Relaxed crystal structures

Cd3ZnTe4 (P-43m), relaxed in HSE06+D3:
{"group": "P-43m", "cell": {"a": 6.343}, "sites": [["Cd", "3c", 0, 0.5, 0.5], ["Zn", "1a", 0, 0, 0], ["Te", "4e", 0.2399, 0.2399, 0.2399]]}

Cd2Zn2Te3Se (C2), relaxed in HSE06+D3:
{"group": "C2", "cell": {"a": 13.59, "b": 6.166, "c": 6.154, "beta": 116.45}, "sites": [["Cd", "4c", 0.1209, 0, 0.861], ["Zn", "4c", 0.1199, 0.4771, 0.383], ["Te", "2a", 0, 0.7128, 0], ["Te", "4c", 0.25, 0.2368, 0.2737], ["Se", "2b", 0, 0.2606, 0.5]]}

Cd2ZnO3 (Imm2), relaxed in HSE06+D3:
{"group": "Imm2", "cell": {"a": 3.403, "b": 10.342, "c": 4.889}, "sites": [["Cd", "4d", 0, 0.3367, 0], ["Zn", "2a", 0, 0, 0.0038], ["O", "2b", 0, 0.5, 0.7174], ["O", "4d", 0, 0.1555, 0.7754]]}

Mg2ZnSeS2 (Cmc21), relaxed in HSE06+D3:
{"group": "Cmc2_1", "cell": {"a": 11.855, "b": 6.893, "c": 6.459}, "sites": [["Mg", "8b", 0.171, 0.162, 0], ["Zn", "4a", 0, 0.3248, 0.4843], ["Se", "4a", 0, 0.3404, 0.8622], ["S", "8b", 0.1637, 0.1685, 0.375]]}

Mg4ZnO5 (C2/m), relaxed in HSE06+D3:
{"group": "C2/m", "cell": {"a": 9.774, "b": 2.949, "c": 7.219, "beta": 119.52}, "sites": [["Mg", "4i", 0.2015, 0, 0.7995], ["Mg", "4i", 0.4015, 0, 0.6016], ["Zn", "2a", 0, 0, 0], ["O", "2c", 0, 0, 0.5], ["O", "4i", 0.2015, 0, 0.3033], ["O", "4i", 0.3972, 0, 0.1025]]}

MgO (Fm-3m), relaxed in HSE06+D3:
{"group": "Fm-3m", "cell": {"a": 4.151}, "sites": [["Mg", "4a", 0, 0, 0], ["O", "4b", 0.5, 0.5, 0.5]]}

Mg4ZnO5 (I4/m), relaxed in HSE06+D3:
{"group": "I4/m", "cell": {"a": 6.593, "c": 4.166}, "sites": [["Zn", "2a", 0, 0, 0], ["Mg", "8h", 0.2, 0.3983, 0], ["O", "2b", 0, 0, 0.5], ["O", "8h", 0.3042, 0.1025, 0]]}

MgZn2Te3 (Cc), relaxed in HSE06+D3:
{"group": "Cc", "cell": {"a": 7.521, "b": 13.06, "c": 7.503, "beta": 109.24}, "sites": [["Mg", "4a", 0, 0.0851, 0], ["Zn", "4a", 0.0005, 0.2532, 0.4989], ["Zn", "4a", 0.0007, 0.417, -0.001], ["Te", "4a", 0.3691, 0.4104, 0.1152], ["Te", "4a", 0.3707, 0.2433, 0.6276], ["Te", "4a", 0.3858, 0.0821, 0.1285]]}

Cd2ZnO3 (P-3m1), relaxed in HSE06+D3:
{"group": "P-3m1", "cell": {"a": 3.186, "c": 7.885}, "sites": [["Zn", "1a", 0, 0, 0], ["Cd", "2d", "1/3", "2/3", 0.6764], ["O", "2d", "1/3", "2/3", 0.1449], ["O", "1b", 0, 0, 0.5]]}
